Relaxed point defects in SiC (P63mc)

Each is one defect in a periodic cell, named by the atoms that it adds and removes. Nearby atoms may have rearranged, and its site needn't be the most stable one. Unless it was free, the lattice is the bulk crystal's, which may come from another functional.

Cr in place of one Si atom (C32CrSi31, charge -3, atomic moments summing to 3.5 μB), relaxed in r2SCAN:
64
Lattice="7.6885 2.6634 -5.0481 -1.5377 7.9901 -5.0481 7.6885 2.6634 5.0481" pbc="T T T"
C 4.608 9.771 -8.18
C 7.693 9.763 -8.176
Si 3.077 8.886 -7.54
Si 6.147 8.887 -7.548
C 4.605 6.219 -5.66
C 7.681 6.398 -5.733
C 6.139 8.907 -5.655
C 3.104 8.883 -5.647
C 9.25 8.885 -5.648
C 10.769 11.516 -5.648
Si 4.627 4.423 -5.042
Cr 7.695 4.435 -4.989
Si 0.001 7.127 -5.035
Si 3.073 7.103 -5.036
Si 6.171 7.097 -5.043
Si 9.197 7.081 -5.036
Si 4.617 9.773 -5.023
Si 7.696 9.753 -5.028
Si 10.764 9.765 -5.026
Si 12.304 12.463 -5.036
C 1.545 4.44 -3.14
C 4.61 4.44 -3.136
C 10.767 4.436 -3.128
C 3.073 7.103 -3.135
C 6.148 7.104 -3.137
C 9.219 7.103 -3.132
C 12.284 7.114 -3.145
C 4.615 9.758 -3.14
C 7.685 9.751 -3.142
C 10.756 9.77 -3.126
C 13.82 9.774 -3.145
C 7.69 4.438 -2.92
Si -0.006 3.565 -2.487
Si 3.076 3.552 -2.506
Si 6.167 3.564 -2.489
Si 9.21 3.56 -2.485
Si 1.536 6.21 -2.494
Si 4.618 6.211 -2.516
Si 7.685 6.193 -2.49
Si 10.753 6.212 -2.5
Si 3.078 8.881 -2.494
Si 6.149 8.876 -2.506
Si 9.219 8.871 -2.491
Si 12.297 8.88 -2.502
C 1.707 0.789 -0.685
C 13.675 6.128 -0.685
C 6.124 3.55 -0.582
C 9.251 3.536 -0.579
C 3.076 3.552 -0.612
C 4.611 6.215 -0.614
C 7.676 6.237 -0.582
C 10.733 6.209 -0.607
C 9.235 8.849 -0.599
C 6.15 8.876 -0.612
Si 3.053 1.761 0.013
Si 4.599 4.439 0.019
Si 7.686 4.439 0.006
Si 10.778 4.438 0.02
Si 6.143 7.113 0.019
Si 9.221 7.094 0.025
C 7.686 4.439 1.908
C 10.774 4.449 1.906
Si 6.136 3.548 2.562
Si 9.238 3.543 2.562

Cr in place of one Si atom (C32CrSi31, charge -1, atomic moments summing to 2.5 μB), relaxed in r2SCAN:
64
Lattice="7.6885 2.6634 -5.0481 -1.5377 7.9901 -5.0481 7.6885 2.6634 5.0481" pbc="T T T"
C 4.61 9.773 -8.178
C 7.693 9.762 -8.176
Si 3.079 8.884 -7.546
Si 6.148 8.886 -7.548
C 4.61 6.215 -5.654
C 7.667 6.332 -5.684
C 3.109 8.88 -5.652
C 6.143 8.901 -5.654
C 9.235 8.887 -5.654
C 10.76 11.529 -5.654
Cr 7.71 4.422 -5.095
Si 4.598 4.436 -5.027
Si 0.022 7.094 -5.029
Si 3.076 7.102 -5.031
Si 6.147 7.113 -5.028
Si 9.219 7.103 -5.027
Si 4.622 9.775 -5.024
Si 7.688 9.763 -5.029
Si 10.762 9.766 -5.022
Si 12.295 12.434 -5.027
C 1.536 4.44 -3.131
C 4.603 4.442 -3.127
C 7.687 4.438 -3.069
C 10.769 4.436 -3.128
C 3.072 7.104 -3.133
C 6.143 7.108 -3.128
C 9.219 7.101 -3.131
C 12.286 7.111 -3.137
C 4.612 9.766 -3.131
C 7.688 9.755 -3.138
C 10.759 9.768 -3.125
C 13.824 9.774 -3.137
Si 3.072 3.55 -2.5
Si -0.01 3.572 -2.493
Si 6.156 3.565 -2.504
Si 9.217 3.556 -2.505
Si 1.537 6.214 -2.5
Si 4.61 6.216 -2.505
Si 7.679 6.202 -2.506
Si 10.754 6.212 -2.5
Si 3.076 8.878 -2.501
Si 6.15 8.881 -2.5
Si 9.223 8.871 -2.498
Si 12.297 8.88 -2.499
C 1.689 0.802 -0.645
C 3.074 3.546 -0.604
C 6.144 3.56 -0.59
C 9.226 3.55 -0.593
C 4.607 6.218 -0.608
C 7.676 6.215 -0.59
C 10.736 6.209 -0.606
C 13.72 6.174 -0.635
C 9.24 8.849 -0.604
C 6.153 8.881 -0.604
Si 3.094 1.76 0.019
Si 4.603 4.444 0.021
Si 7.685 4.44 0.034
Si 10.764 4.44 0.019
Si 6.141 7.108 0.021
Si 9.22 7.09 0.025
C 10.772 4.445 1.91
C 7.687 4.438 1.95
Si 6.126 3.548 2.556
Si 9.25 3.537 2.556

Cu in place of one Si atom (C32CuSi31, charge -3), relaxed in r2SCAN:
64
Lattice="7.6885 2.6634 -5.0481 -1.5377 7.9901 -5.0481 7.6885 2.6634 5.0481" pbc="T T T"
C 4.609 9.772 -8.183
C 7.691 9.766 -8.18
Si 6.148 8.888 -7.551
Si 3.078 8.888 -7.545
C 4.611 6.214 -5.658
C 7.682 6.36 -5.715
C 3.101 8.88 -5.651
C 6.141 8.905 -5.655
C 9.247 8.885 -5.651
C 10.768 11.518 -5.651
Cu 7.695 4.438 -4.962
Si 0.002 7.137 -5.042
Si 3.077 7.1 -5.039
Si 6.181 7.091 -5.046
Si 9.189 7.081 -5.043
Si 4.615 9.773 -5.023
Si 7.696 9.758 -5.028
Si 10.764 9.764 -5.03
Si 12.301 12.471 -5.042
C 1.543 4.44 -3.139
C 4.61 4.439 -3.135
C 10.765 4.436 -3.131
C 3.073 7.102 -3.137
C 6.149 7.104 -3.136
C 9.218 7.102 -3.134
C 12.286 7.112 -3.14
C 4.614 9.76 -3.138
C 7.685 9.755 -3.14
C 10.757 9.769 -3.13
C 13.823 9.773 -3.141
C 7.689 4.438 -2.946
Si -0.004 3.557 -2.471
Si 3.076 3.552 -2.505
Si 6.175 3.568 -2.498
Si 9.201 3.565 -2.495
Si 1.534 6.211 -2.499
Si 4.62 6.211 -2.517
Si 7.685 6.184 -2.499
Si 10.752 6.211 -2.503
Si 3.076 8.881 -2.499
Si 6.15 8.876 -2.505
Si 9.219 8.87 -2.497
Si 12.299 8.879 -2.502
C 1.669 0.811 -0.665
C 13.709 6.146 -0.667
C 3.072 3.55 -0.609
C 6.123 3.548 -0.588
C 9.249 3.537 -0.586
C 4.614 6.213 -0.614
C 7.677 6.239 -0.588
C 10.735 6.208 -0.606
C 6.149 8.88 -0.609
C 9.236 8.854 -0.603
Si 3.046 1.755 0.007
Si 4.6 4.435 0.022
Si 7.684 4.44 0.009
Si 10.774 4.435 0.02
Si 6.148 7.114 0.022
Si 9.22 7.096 0.024
Si 12.325 7.081 0.003
C 7.686 4.44 1.909
C 10.77 4.447 1.909
Si 9.229 3.548 2.577
Si 6.143 3.551 2.577

Cu in place of one Si atom (C32CuSi31, charge -1, atomic moments summing to 1.3 μB), relaxed in r2SCAN:
64
Lattice="7.6885 2.6634 -5.0481 -1.5377 7.9901 -5.0481 7.6885 2.6634 5.0481" pbc="T T T"
C 4.612 9.772 -8.183
C 7.69 9.765 -8.176
Si 3.076 8.884 -7.552
Si 6.149 8.883 -7.554
C 4.608 6.215 -5.659
C 7.681 6.312 -5.718
C 3.081 8.876 -5.657
C 6.146 8.884 -5.658
C 9.232 8.88 -5.656
C 10.763 11.534 -5.657
Si 4.617 4.436 -5.036
Si -0.006 7.111 -5.023
Si 3.074 7.102 -5.031
Si 6.153 7.096 -5.032
Si 9.217 7.087 -5.026
Si 4.61 9.765 -5.025
Si 7.691 9.761 -5.024
Si 10.769 9.762 -5.025
Si 12.308 12.444 -5.032
Cu 7.663 4.443 -4.947
C 1.544 4.442 -3.138
C 4.618 4.437 -3.135
C 10.764 4.438 -3.125
C 3.075 7.102 -3.134
C 6.152 7.098 -3.132
C 9.22 7.1 -3.13
C 12.289 7.11 -3.142
C 4.612 9.759 -3.14
C 7.686 9.759 -3.135
C 10.759 9.769 -3.131
C 13.826 9.772 -3.14
C 7.705 4.432 -2.965
Si -0.006 3.559 -2.511
Si 3.079 3.553 -2.505
Si 6.171 3.559 -2.489
Si 9.218 3.555 -2.48
Si 1.536 6.212 -2.504
Si 4.617 6.21 -2.511
Si 7.69 6.194 -2.488
Si 10.759 6.214 -2.504
Si 3.076 8.88 -2.506
Si 6.151 8.875 -2.508
Si 9.222 8.875 -2.504
Si 12.298 8.879 -2.506
C 13.748 6.171 -0.676
C 1.623 0.84 -0.648
C 6.135 3.544 -0.587
C 9.247 3.537 -0.584
C 3.074 3.55 -0.608
C 4.614 6.214 -0.613
C 7.684 6.232 -0.587
C 10.75 6.213 -0.607
C 6.15 8.879 -0.611
C 9.229 8.874 -0.608
Si 3.067 1.776 0.028
Si 4.607 4.439 0.019
Si 7.689 4.438 0.007
Si 10.767 4.436 0.025
Si 6.147 7.109 0.021
Si 9.221 7.106 0.025
C 7.684 4.442 1.911
C 10.769 4.446 1.914
Si 6.139 3.552 2.536
Si 9.223 3.552 2.543

Cu in place of one Si atom (C32CuSi31, charge +1, atomic moments summing to 1.3 μB), relaxed in r2SCAN:
64
Lattice="7.6885 2.6634 -5.0481 -1.5377 7.9901 -5.0481 7.6885 2.6634 5.0481" pbc="T T T"
C 4.611 9.767 -8.174
C 7.686 9.761 -8.177
Si 3.07 8.878 -7.551
Si 6.148 8.877 -7.55
C 4.608 6.218 -5.659
C 7.668 6.312 -5.695
C 3.08 8.876 -5.658
C 6.146 8.883 -5.658
C 9.219 8.878 -5.663
C 10.76 11.545 -5.663
Cu 7.706 4.436 -5.03
Si 4.599 4.459 -5.008
Si 0.003 7.085 -5.014
Si 3.071 7.104 -5.027
Si 6.128 7.111 -5.009
Si 9.248 7.088 -5.004
Si 4.611 9.767 -5.024
Si 7.685 9.764 -5.022
Si 10.779 9.758 -5.013
Si 12.328 12.417 -5.004
C 1.539 4.442 -3.134
C 4.605 4.444 -3.126
C 10.765 4.441 -3.129
C 3.071 7.104 -3.133
C 6.141 7.106 -3.126
C 9.224 7.103 -3.126
C 12.29 7.11 -3.138
C 4.611 9.762 -3.135
C 7.684 9.757 -3.136
C 10.759 9.767 -3.13
C 13.826 9.771 -3.139
C 7.689 4.438 -3.022
Si 6.132 3.547 -2.498
Si 9.241 3.541 -2.503
Si -0.012 3.56 -2.524
Si 3.069 3.55 -2.503
Si 1.534 6.213 -2.509
Si 4.605 6.218 -2.5
Si 7.682 6.23 -2.5
Si 10.762 6.215 -2.503
Si 3.073 8.88 -2.51
Si 6.148 8.88 -2.503
Si 9.222 8.879 -2.503
Si 12.295 8.881 -2.505
C 1.634 0.825 -0.645
C 3.079 3.549 -0.609
C 9.231 3.548 -0.6
C 6.15 3.551 -0.596
C 4.613 6.214 -0.61
C 7.689 6.213 -0.598
C 10.762 6.213 -0.611
C 13.75 6.178 -0.647
C 6.155 8.873 -0.609
C 9.232 8.87 -0.609
Si 3.088 1.783 0.034
Si 4.612 4.442 0.021
Si 7.691 4.438 0.016
Si 10.765 4.443 0.026
Si 6.148 7.1 0.022
Si 9.226 7.103 0.024
C 7.688 4.439 1.925
C 10.768 4.444 1.913
Si 9.231 3.545 2.535
Si 6.137 3.553 2.522

Cu in place of one Si atom (C32CuSi31, charge +3), relaxed in r2SCAN:
64
Lattice="7.6885 2.6634 -5.0481 -1.5377 7.9901 -5.0481 7.6885 2.6634 5.0481" pbc="T T T"
C 4.6 9.761 -8.166
C 7.678 9.761 -8.166
Si 3.06 8.878 -7.543
Si 6.141 8.876 -7.541
C 4.598 6.223 -5.653
C 7.674 6.332 -5.667
C 3.067 8.879 -5.654
C 6.14 8.877 -5.656
C 9.21 8.89 -5.657
C 10.744 11.548 -5.658
Cu 7.686 4.441 -5.118
Si 4.576 4.474 -4.987
Si -0.021 7.077 -4.989
Si 3.057 7.113 -5.01
Si 6.102 7.116 -4.986
Si 9.253 7.111 -4.985
Si 4.598 9.77 -5.014
Si 7.671 9.768 -5.012
Si 10.77 9.762 -4.999
Si 12.307 12.401 -4.986
C 1.534 4.448 -3.128
C 7.68 4.444 -3.082
C 10.762 4.449 -3.118
C 4.592 4.45 -3.116
C 3.064 7.109 -3.124
C 6.13 7.115 -3.116
C 9.224 7.115 -3.117
C 12.283 7.115 -3.132
C 4.603 9.764 -3.129
C 7.676 9.761 -3.127
C 10.754 9.771 -3.122
C 13.818 9.775 -3.131
Si 6.107 3.538 -2.517
Si 9.252 3.536 -2.516
Si -0.013 3.573 -2.515
Si 3.062 3.556 -2.492
Si 1.531 6.218 -2.5
Si 4.594 6.225 -2.486
Si 10.761 6.223 -2.492
Si 7.679 6.259 -2.515
Si 3.069 8.881 -2.5
Si 6.14 8.887 -2.492
Si 9.219 8.891 -2.495
Si 12.29 8.884 -2.495
C 1.633 0.832 -0.614
C 3.072 3.559 -0.602
C 6.158 3.558 -0.603
C 9.208 3.561 -0.602
C 4.604 6.219 -0.602
C 7.686 6.204 -0.603
C 10.758 6.224 -0.608
C 13.728 6.166 -0.62
C 6.142 8.875 -0.603
C 9.22 8.884 -0.605
Si 7.68 4.444 0.027
Si 4.605 4.453 0.029
Si 10.752 4.452 0.036
Si 6.134 7.102 0.03
Si 9.214 7.112 0.036
Si 3.087 1.805 0.058
C 7.679 4.444 1.949
C 10.76 4.451 1.921
Si 9.231 3.547 2.539
Si 6.125 3.55 2.534

Cu in place of one Si atom (C32CuSi31, charge -2, atomic moments summing to 0.7 μB), relaxed in r2SCAN:
64
Lattice="7.6885 2.6634 -5.0481 -1.5377 7.9901 -5.0481 7.6885 2.6634 5.0481" pbc="T T T"
C 4.613 9.778 -8.183
C 7.692 9.767 -8.181
Si 6.15 8.89 -7.553
Si 3.079 8.888 -7.549
C 4.609 6.216 -5.657
C 7.663 6.325 -5.711
C 3.104 8.877 -5.655
C 6.147 8.901 -5.656
C 9.235 8.878 -5.657
C 10.768 11.532 -5.658
Si 4.618 4.432 -5.035
Cu 7.699 4.433 -4.969
Si 0.017 7.126 -5.04
Si 3.074 7.102 -5.036
Si 6.159 7.101 -5.036
Si 9.203 7.076 -5.034
Si 4.617 9.772 -5.024
Si 7.694 9.762 -5.024
Si 10.766 9.764 -5.027
Si 12.312 12.461 -5.035
C 1.538 4.438 -3.135
C 4.61 4.441 -3.132
C 10.764 4.435 -3.133
C 3.073 7.103 -3.134
C 6.147 7.103 -3.132
C 9.215 7.096 -3.134
C 12.284 7.112 -3.139
C 4.614 9.765 -3.136
C 7.685 9.755 -3.138
C 10.757 9.769 -3.13
C 13.822 9.775 -3.139
C 7.691 4.437 -2.955
Si -0.011 3.554 -2.495
Si 3.074 3.55 -2.504
Si 6.17 3.57 -2.49
Si 9.208 3.561 -2.491
Si 1.533 6.211 -2.506
Si 4.615 6.213 -2.511
Si 7.681 6.188 -2.491
Si 10.753 6.208 -2.505
Si 3.075 8.883 -2.507
Si 6.15 8.878 -2.505
Si 9.219 8.869 -2.5
Si 12.297 8.88 -2.502
C 1.663 0.814 -0.66
C 13.73 6.181 -0.663
C 3.071 3.542 -0.609
C 6.126 3.549 -0.586
C 9.248 3.538 -0.587
C 4.613 6.214 -0.611
C 7.678 6.235 -0.586
C 10.74 6.205 -0.607
C 6.155 8.885 -0.609
C 9.24 8.852 -0.606
Si 3.062 1.747 0.008
Si 4.599 4.435 0.022
Si 7.687 4.439 0.009
Si 10.769 4.435 0.024
Si 6.147 7.116 0.022
Si 9.221 7.095 0.024
C 7.688 4.438 1.912
C 10.77 4.446 1.909
Si 9.234 3.546 2.573
Si 6.142 3.559 2.553
